Relaxed structures: amorphous Zr47Al31Hf11Y11 oxide

A learned potential made each cell by melting and quenching, and DFT then relaxed it at 0 K.

A cell of the glass, with its volume free (Al12Hf4O66Y4Zr17), relaxed in r2SCAN+rVV10:
103
Lattice="10.9565 0 0 0 10.9565 0 0 0 10.9565" pbc="T T T"
Y 0.147 7.339 0.102
O 10.38 2.758 0.214
O 4.912 4.372 0.153
O 6.108 1.841 0.318
O 8.754 9 0.282
Al 8.273 5.146 0.37
O 3.748 6.559 0.388
O 1.889 3.204 0.564
O 9.937 5.505 0.577
Zr 0.853 1.161 0.716
Al 2.621 9.772 1.123
O 9.495 0.367 1.222
Y 8.165 2.13 1.248
O 1.513 5.783 1.309
O 6.039 7.931 1.357
O 4.282 10.312 1.402
Zr 5.722 5.878 1.524
Zr 0.2 4.121 1.681
O 7.312 4.547 1.728
Al 2.818 6.768 1.936
O 1.314 10.553 1.981
O 10.826 8.299 2.056
Zr 9.199 9.539 2.317
O 0.458 2.109 2.474
O 2.566 8.418 2.453
O 9.373 3.548 2.64
Zr 5.591 9.423 2.644
O 7.318 10.387 2.704
O 4.066 5.937 2.824
Al 0.982 9.209 3.232
O 1.279 4.39 3.473
O 6.48 5.876 3.596
Zr 7.977 4.478 3.808
O 8.459 8.335 3.852
O 10.417 10.189 3.85
O 2.988 1.716 3.959
O 6.769 2.918 3.973
Zr 1.25 2.448 4.213
O 5.233 10.829 4.189
O 5.513 8.26 4.294
O 9.825 5.612 4.384
Zr 4.846 6.394 4.72
Al 9.565 7.331 4.712
O 0.376 7.698 4.723
O 1.81 9.903 4.731
Hf 0.869 5.565 5.047
O 2.733 6.606 5.027
Zr 3.606 0.213 5.092
Y 7.286 10.005 5.101
Al 10.908 10.506 5.529
O 0.446 1.237 5.652
O 7.435 1.143 5.824
Hf 6.245 2.799 5.888
O 4.88 4.533 5.892
O 1.023 3.706 5.978
O 7.628 4.417 5.959
Zr 2.032 8.212 6.195
O 3.726 9.411 6.215
O 9.233 10.232 6.321
O 4.47 1.585 6.441
O 8.923 7.23 6.36
O 5.098 6.972 6.827
O 1.007 6.315 6.967
O 0.554 9.497 6.951
Al 0.658 2.329 7.165
O 6.567 9.9 7.178
Al 4.712 5.336 7.465
Zr 7.857 5.79 7.529
Zr 8.108 0.72 7.719
O 9.894 1.904 7.668
O 1.959 1.242 7.798
Zr 9.546 8.656 7.779
Hf 4.935 8.934 7.752
Al 3.683 1.356 8.002
O 6.791 2.358 7.977
Al 1.517 5.213 8.211
O 2.802 8.179 8.181
O 3.309 4.846 8.412
O 6.136 4.952 8.424
O 9.24 4.945 8.515
O 0.719 3.65 8.579
O 7.856 7.573 8.651
O 4.069 10.677 8.668
O 8.673 10.061 8.877
Y 1.612 10.099 8.971
O 10.858 8.351 9.186
Zr 9.715 3.108 9.303
O 4.3 2.244 9.38
O 4.984 7.911 9.512
Zr 6.071 3.257 9.729
O 1.751 6.153 9.73
Al 3.207 7.497 9.834
O 8.524 1.334 9.852
O 0.028 0.095 10.113
O 6.239 10.153 10.324
O 7.989 3.686 10.417
Hf 6.972 8.278 10.368
Al 9.258 10.708 10.442
Zr 4.77 0.448 10.638
Zr 2.952 4.631 10.682
O 2.208 8.676 10.743
O 2.589 0.337 10.832
O 7.106 6.295 10.863

A cell of the glass, with its volume free (Al10Hf4O63Y4Zr17), relaxed in r2SCAN+rVV10:
98
Lattice="10.7746 0 0 0 10.7746 0 0 0 10.7746" pbc="T T T"
Zr 9.153 7.406 0.233
O 6.448 0.213 0.259
O 4.444 5.093 0.274
O 5.014 8.487 0.407
O 7.317 2.591 0.562
Al 1.35 6.007 0.67
Al 6.574 9.29 0.657
Zr 8.012 4.417 0.941
O 1.635 4.28 1
Y 10.375 10.48 0.98
O 0.826 1.516 1.128
O 7.617 6.517 1.264
O 10.63 6.481 1.414
Zr 3.133 8.732 1.452
Al 7.021 1.204 1.58
Hf 2.741 1.691 1.667
O 9.8 3.588 1.704
Al 3.479 4.9 1.741
O 2.65 6.623 1.697
O 1.21 8.966 1.788
O 9.27 8.691 1.908
O 8.518 0.488 2.085
O 3.518 10.684 2.164
O 3.901 3.215 2.299
O 6.683 9.018 2.447
O 7.058 4.583 2.755
Zr 6.245 6.84 2.808
O 5.949 1.49 2.936
O 4.665 5.506 3.05
Zr 0.043 7.86 3.064
O 4.263 8.119 3.233
Zr 0.113 4.156 3.295
O 10.626 10.372 3.336
O 1.611 2.377 3.511
Zr 5.645 3.424 3.497
O 2.187 4.905 3.652
Zr 8.517 9.896 3.658
Y 4.979 10.174 3.924
O 10.361 5.9 3.993
Zr 3.155 6.663 4.263
Zr 0.313 0.996 4.623
O 9.906 2.973 4.572
Al 2.563 3.458 4.612
O 1.428 7.633 4.616
O 9.475 8.296 4.574
O 6.712 6.851 4.653
O 6.915 10.133 4.838
O 4.23 3.301 5.046
O 1.933 0.153 5.229
O 9.064 0.596 5.169
O 6.804 3.067 5.251
O 4.763 0.69 5.858
O 1.497 3.612 5.943
O 4.083 6.151 5.856
Hf 8.582 2.357 6.018
Zr 10.401 6.881 5.962
O 4.956 8.84 6.017
Hf 5.821 6.925 6.466
Zr 5.307 2.449 6.582
O 9.229 5.434 6.558
Zr 6.445 10.075 6.786
O 10.619 1.58 6.955
Y 2.972 10.512 6.987
O 6.952 1.312 7.079
Al 1.229 2.635 7.31
O 1.127 6.398 7.271
O 6.477 5.179 7.416
O 7.217 8.279 7.363
O 10.105 8.36 7.389
O 2.842 1.903 7.663
O 2.842 8.503 7.802
O 8.527 3.01 7.96
Al 10.236 0.407 8.309
Zr 8.392 5.01 8.327
O 1.004 10.35 8.281
O 8.583 10.451 8.254
Al 1.72 5.233 8.434
O 5.065 10.317 8.399
Al 8.601 8.613 8.495
O 3.309 4.451 8.568
O 5.016 6.934 8.551
O 5.286 2.825 8.689
Zr 1.023 8.28 8.661
O 0.891 3.632 8.753
Al 3.523 2.713 9.068
O 8.91 6.871 9.057
Zr 4.312 8.655 9.219
Y 7.363 1.498 9.321
Hf 5.195 5.072 9.251
O 9.923 1.351 9.849
O 1.409 6.369 9.764
O 7.035 4.805 9.951
O 10.37 8.869 10.115
O 9.537 4.553 10.201
O 7.715 8.743 10.227
O 2.586 8.857 10.288
O 3.122 2.019 10.562
Zr 0.098 3.051 10.672

A cell of the glass, with its volume free (Al12Hf4O66Y4Zr17), relaxed in r2SCAN+rVV10:
103
Lattice="10.7041 0 0 0 10.7041 0 0 0 10.7041" pbc="T T T"
O 8.698 7.725 0.209
O 2.493 1.029 0.25
O 5.149 1.177 0.351
Al 6.852 8.139 0.494
O 0.236 10.227 0.549
Al 6.842 0.709 0.6
O 9.448 4.697 0.559
O 5.142 8.609 0.635
O 4.64 5.354 0.685
O 1.835 6.483 1.029
O 6.877 6.295 1.064
O 2.105 3.893 1.222
O 2.692 9.24 1.255
Hf 9.135 9.52 1.262
Zr 3.716 2.418 1.391
Zr 0.022 3.256 1.518
Al 1.778 0.091 1.705
Zr 8.908 6.198 1.78
O 10.464 7.99 1.82
Al 4.113 8.542 2.032
O 0.872 1.584 2.245
O 7.455 8.675 2.223
O 7.181 0.689 2.299
O 5.55 3.102 2.296
O 3.281 0.941 2.669
O 9.188 2.345 2.666
O 0.004 5.03 2.811
Y 5.59 5.359 2.757
Zr 1.966 5.827 2.882
O 3.869 7.068 2.993
O 7.876 4.769 3.056
O 9.407 10 3.237
O 1.23 10.02 3.343
Zr 7.292 2.609 3.351
O 4.793 9.486 3.41
O 3.236 4.458 3.581
Al 10.595 8.496 3.616
O 9.296 6.978 3.798
Zr 6.886 9.933 3.82
Zr 10.566 0.964 3.911
O 6.346 7.132 4.035
O 1.23 7.261 4.082
Zr 3.055 0.095 4.531
O 0.06 3.026 4.583
Zr 9.539 4.778 4.64
O 6.82 1.135 4.745
Al 7.899 7.219 4.846
Zr 4.7 7.85 4.948
O 5.5 4.411 5.053
O 8.184 3.318 5.215
O 1.436 1.069 5.322
Al 3.767 4.559 5.253
O 7.953 8.905 5.272
O 4.124 1.38 5.47
O 10.676 8.915 5.48
O 2.953 8.962 5.534
O 9.405 0.837 5.65
Al 1.484 8.024 5.648
O 3.554 6.293 5.738
O 5.531 9.654 5.834
O 8.197 5.858 5.867
O 0.185 4.98 6.208
Hf 0.949 2.806 6.357
O 2.711 3.779 6.41
Al 8.63 2.163 6.494
Zr 5.726 1.137 6.579
O 5.729 7.149 6.715
Hf 9.329 9.806 6.784
Y 6.58 4.788 6.892
O 1.585 7.23 7.172
O 7.484 10.618 7.245
O 7.238 2.542 7.52
O 9.957 2.777 7.51
O 4.841 3.019 7.56
Zr 6.465 8.862 7.64
Zr 3.661 7.101 7.806
O 8.477 8.253 7.828
Hf 0.41 5.839 8.003
O 1.961 1.911 8.077
Al 3.137 3.263 8.146
O 10.269 10.624 8.287
O 4.564 8.744 8.416
O 5.276 0.588 8.506
O 9.131 5.524 8.529
O 1.795 4.571 8.73
O 4.53 5.626 8.808
Al 8.74 7.165 9.193
O 10.606 7.376 9.326
Zr 0.893 0.795 9.441
Zr 5.738 2.488 9.362
Y 8.869 3.463 9.428
O 6.706 4.373 9.394
O 6.761 7.28 9.439
O 1.945 9.684 9.356
O 2.606 7.112 9.567
O 3.816 3.213 9.921
Y 3.986 10.138 10.027
Al 5.932 5.78 10.149
O 7.508 1.997 10.352
O 10.567 2.363 10.405
Zr 2.917 5.242 10.427
Zr 1.206 8.239 10.636
O 7.486 9.903 10.678

A cell of the glass, with its volume free (Al10Hf4O63Y4Zr17), relaxed in r2SCAN+rVV10:
98
Lattice="10.5203 0 0 0 10.5203 0 0 0 10.5203" pbc="T T T"
O 5.508 6.949 0.037
Y 2.22 1.392 0.163
O 6.863 0.653 0.258
O 6.112 3.323 0.394
Al 4.474 3.93 0.411
O 10.107 4.952 0.522
O 10.188 8.349 0.517
Zr 5.142 9.064 0.49
Zr 8.687 9.86 0.721
Zr 1.603 4.87 0.828
O 3.744 5.497 0.827
O 3.871 0.018 0.935
O 8.478 3.154 1.021
Al 7.12 2.045 1.342
O 3.218 3.112 1.324
Zr 8.32 5.123 1.582
O 3.431 8.151 1.698
O 1.035 1.02 2.009
Al 0.114 7.624 2.066
O 8.647 1.014 2.156
O 1.188 6.238 2.329
Hf 4.453 6.642 2.502
O 5.862 8.105 2.486
Zr 2.461 9.854 2.471
O 8.155 9.197 2.59
O 1.036 3.738 2.705
O 9.202 6.711 2.673
O 6.609 5.529 2.899
O 0.791 8.924 2.926
O 6.471 2.094 3.02
Zr 10.211 2.129 3.111
O 9.165 4.08 3.226
O 3.475 1.111 3.281
O 4.184 4.575 3.423
Zr 2.755 2.981 3.533
Hf 7.489 7.57 3.737
Zr 7.733 0.268 3.949
Zr 0.07 5.301 4.061
Zr 5.923 3.706 4.163
O 3.538 6.923 4.298
O 3.161 9.408 4.262
O 1.144 1.865 4.592
O 9.02 1.505 4.758
O 2.103 4.531 4.996
Zr 4.151 0.442 5.083
O 8.136 9.109 5.119
O 6.115 0.235 5.197
O 4.311 2.549 5.232
O 8.542 6.409 5.179
Al 3.567 5.488 5.299
O 6.139 7.436 5.273
O 7.35 3.976 5.443
O 0.78 6.832 5.397
Hf 2.415 8.153 5.689
O 0.827 9.606 5.706
O 10.246 4.262 5.787
O 5.064 4.841 5.946
Al 1.018 0.807 6.02
Zr 6.827 5.878 6.384
Y 9.723 8.11 6.353
O 4.176 9.322 6.528
O 2.751 0.959 6.623
Y 8.763 2.902 6.701
O 2.956 6.291 6.839
Y 6.376 9.076 6.835
Zr 1.087 5.156 7.039
O 10.393 1.355 7.274
Zr 3.855 2.763 7.423
O 2.05 8.511 7.657
O 7.837 0.149 7.792
O 2.281 3.811 7.787
O 7.979 7.228 7.79
O 5.795 2.242 8.006
O 7.396 4.728 8.018
O 10.448 6.618 8.036
O 5.619 7.013 8.03
Al 9.527 0.259 8.342
O 9.878 4.223 8.325
O 9.961 9.124 8.336
Hf 3.383 10.026 8.35
Al 8.93 5.77 8.59
O 5.432 10.082 8.813
Al 6.681 0.903 8.93
O 3.495 1.499 8.933
O 7.942 2.454 8.998
Al 6.458 3.583 9.026
O 4.687 4.324 9.136
Zr 3.967 6.444 9.195
Zr 0.947 8.181 9.31
Al 6.9 7.207 9.419
O 3.71 8.407 9.607
O 1.898 6.259 9.739
O 1.727 10.043 9.658
O 9.703 0.823 10.038
Zr 9.727 3.025 9.966
O 8.016 5.985 10.148
O 1.172 3.181 10.216
O 7.313 8.731 10.286

A cell of the glass, with its volume free (Al12Hf4O66Y4Zr17), relaxed in r2SCAN+rVV10:
103
Lattice="10.6631 0 0 0 10.6631 0 0 0 10.6631" pbc="T T T"
O 8.601 9.913 0.134
O 4.73 10.552 0.164
Zr 7.445 3.251 0.351
Al 4.979 4.612 0.41
Al 1.79 4.568 0.742
Al 4.399 7.332 0.66
Zr 6.598 9.957 0.684
Al 10.158 10.506 0.814
O 0.869 3.047 1.099
O 6.663 4.906 1.093
Zr 2.788 10.014 1.057
O 5.218 2.78 1.168
O 9.305 4.559 1.17
Al 10.092 6.207 1.151
O 5.928 8.192 1.38
O 1.162 6.09 1.531
O 0.834 9.632 1.502
O 3.132 1.106 2.045
Al 9.956 3.029 1.978
O 3.582 8.366 1.988
O 2.854 4.134 2.145
O 10.075 1.075 2.176
O 4.539 6.12 2.164
O 8.12 2.671 2.258
O 6.309 0.383 2.423
O 9.073 6.786 2.433
Hf 1.85 2.5 2.875
Y 7.699 5.161 2.965
Al 5.307 7.654 2.966
Zr 5.071 1.966 3.112
O 8.895 9.67 3.102
Al 3.958 4.771 3.334
Y 1.933 7.321 3.263
Zr 8.07 0.872 3.471
O 0.072 3.419 3.524
O 5.598 4.129 3.664
O 6.926 7.388 3.735
Al 8.891 7.97 3.705
O 2.178 9.607 3.701
Hf 0.255 10.294 3.851
O 0.064 8.144 3.965
O 3.447 2.96 4.144
O 3.032 5.742 4.434
O 1.45 1.323 4.529
O 4.665 8.171 4.538
O 6.655 1.969 4.562
O 4.394 0.626 4.655
O 9.431 1.199 4.871
O 8.108 4.468 5.042
Zr 3.36 9.682 5.296
O 7.433 10.098 5.395
O 8.616 7.581 5.484
O 10.576 5.901 5.59
Al 3.154 1.983 5.711
Y 10.622 2.978 5.71
Zr 6.219 3.911 5.746
O 2.234 7.935 5.738
O 10.41 9.782 5.743
O 5.62 5.977 5.836
Zr 6.541 8.007 5.768
Zr 0.202 7.825 6.248
Zr 3.488 6.371 6.3
Al 9.043 0.143 6.365
Zr 6.017 0.721 6.375
O 4.871 2.458 6.362
O 2.03 3.121 6.544
Hf 8.836 5.662 6.641
O 5.158 9.482 6.629
O 2.739 0.395 6.733
O 7.742 1.403 7.193
O 10.267 1.19 7.4
O 9.886 4.175 7.496
O 7.152 4.496 7.452
O 4.203 4.738 7.472
O 7.252 7.059 7.592
O 2.014 6.073 7.757
O 4.516 7.441 7.757
O 9.902 6.964 7.912
O 8.686 9.829 7.911
O 1.072 8.757 8.085
O 5.314 0.529 8.344
Zr 5.746 5.742 8.307
Zr 1.469 0.852 8.411
Zr 2.429 4.064 8.426
O 3.294 2.204 8.801
Zr 4.497 9.318 8.754
Hf 8.759 0.907 8.989
O 0.976 2.723 8.989
Al 10.315 3.82 9.138
Y 8.481 8.16 9.155
Zr 1.21 7.259 9.284
O 6.276 8.88 9.536
O 5.813 3.719 9.625
O 8.973 2.897 9.737
O 2.609 10.42 9.686
Zr 4.875 1.805 9.831
O 0.782 5.041 9.816
O 10.579 0.499 9.903
O 5.205 6.222 10.203
O 3.141 7.979 10.173
O 7.044 1.271 10.281
O 3.27 4.515 10.368
O 10.119 7.357 10.477

A cell of the glass, with its volume free (Al12Hf4O66Y4Zr17), relaxed in r2SCAN+rVV10:
103
Lattice="10.629 0 0 0 10.629 0 0 0 10.629" pbc="T T T"
O 3.399 7.743 0.061
Zr 8.491 7.477 0.299
O 4.141 1.781 0.433
Y 10.519 10.355 0.375
O 9.109 1.656 0.613
Al 9.989 4.464 0.605
Zr 4.082 5.922 0.832
Zr 2.136 2.245 0.866
O 10.3 6.183 1.03
O 6.736 2.807 1.141
Al 7.305 4.523 1.403
O 6.636 10.028 1.378
O 0.611 3.527 1.535
O 3.299 4.066 1.466
O 7.498 6.342 1.613
O 9.271 8.804 1.708
O 0.904 0.984 2.048
Zr 4.97 2.887 2.029
O 1.352 8.197 1.969
O 5.653 4.923 2.174
O 8.801 4.062 2.348
Zr 9.701 2.133 2.445
O 4.785 7.488 2.403
O 2.409 6.091 2.715
O 3.005 2.212 2.812
O 3.535 9.958 2.756
Al 6.353 6.81 2.892
Hf 0.172 6.739 3.041
Zr 5.558 10.085 2.984
O 8.744 0.451 3.218
Al 8.582 9.322 3.211
O 5.647 1.518 3.316
Zr 2.174 4.172 3.402
Hf 3.016 7.958 3.403
O 7.032 8.457 3.486
Zr 2.361 0.68 3.939
O 0.347 4.94 3.893
O 9.086 6.919 3.943
O 0.508 0.028 4.482
O 9.664 2.472 4.516
O 6.74 6.169 4.502
O 3.857 4.128 4.554
Y 8.713 4.724 4.619
O 1.169 7.564 4.701
O 6.732 3.64 4.873
O 5.852 10.293 4.913
Al 9.351 0.581 4.975
O 1.564 2.622 4.965
O 3.885 6.872 4.982
O 9.042 9.268 5
O 2.748 9.424 5.045
Al 7.752 7.762 5.174
O 3.827 1.295 5.318
Al 0.939 9.193 5.321
Hf 6.006 1.785 5.391
Hf 5.343 5.095 5.547
O 7.838 1.099 5.827
Al 0.03 2.729 6.045
O 6.208 8.04 6.288
Zr 3.043 2.839 6.49
Y 4.536 9.855 6.511
O 10.141 1.06 6.626
O 9.7 4.157 6.596
O 2.191 4.884 6.639
O 8.506 6.91 6.585
O 5.047 3.295 6.739
Zr 2.802 6.847 6.701
O 0.901 9.338 7.029
O 4.486 5.83 7.344
O 5.871 0.822 7.353
O 1.175 2.688 7.525
O 6.79 5.121 7.593
Zr 8.124 0.575 7.809
O 3.143 0.915 7.772
Y 9.923 8.122 7.88
O 3.626 8.334 7.856
O 7.95 9.181 7.895
Zr 6.853 7.279 7.97
Zr 1.006 0.584 8.114
Zr 8.67 4.493 8.306
O 1.246 6.71 8.303
Al 5.195 4.477 8.49
O 8.456 2.513 8.59
Zr 1.647 4.625 8.641
O 3.486 3.514 8.697
O 9.867 10.605 8.922
Zr 4.78 1.573 9.032
O 8.594 6.513 9.081
O 6.039 3.086 9.288
O 10.506 4.363 9.496
Al 3.407 9.005 9.474
O 4.73 10.113 9.631
O 6.984 0.729 9.683
O 1.744 9.477 9.753
O 1.248 1.43 9.976
O 5.221 5.559 9.951
O 6.796 8.205 9.977
O 10.188 8.269 10.069
Al 7.649 2.365 10.258
Al 6.326 9.866 10.338
O 2.224 5.525 10.405
O 8.283 4.284 10.522
Zr 1.338 7.388 10.605
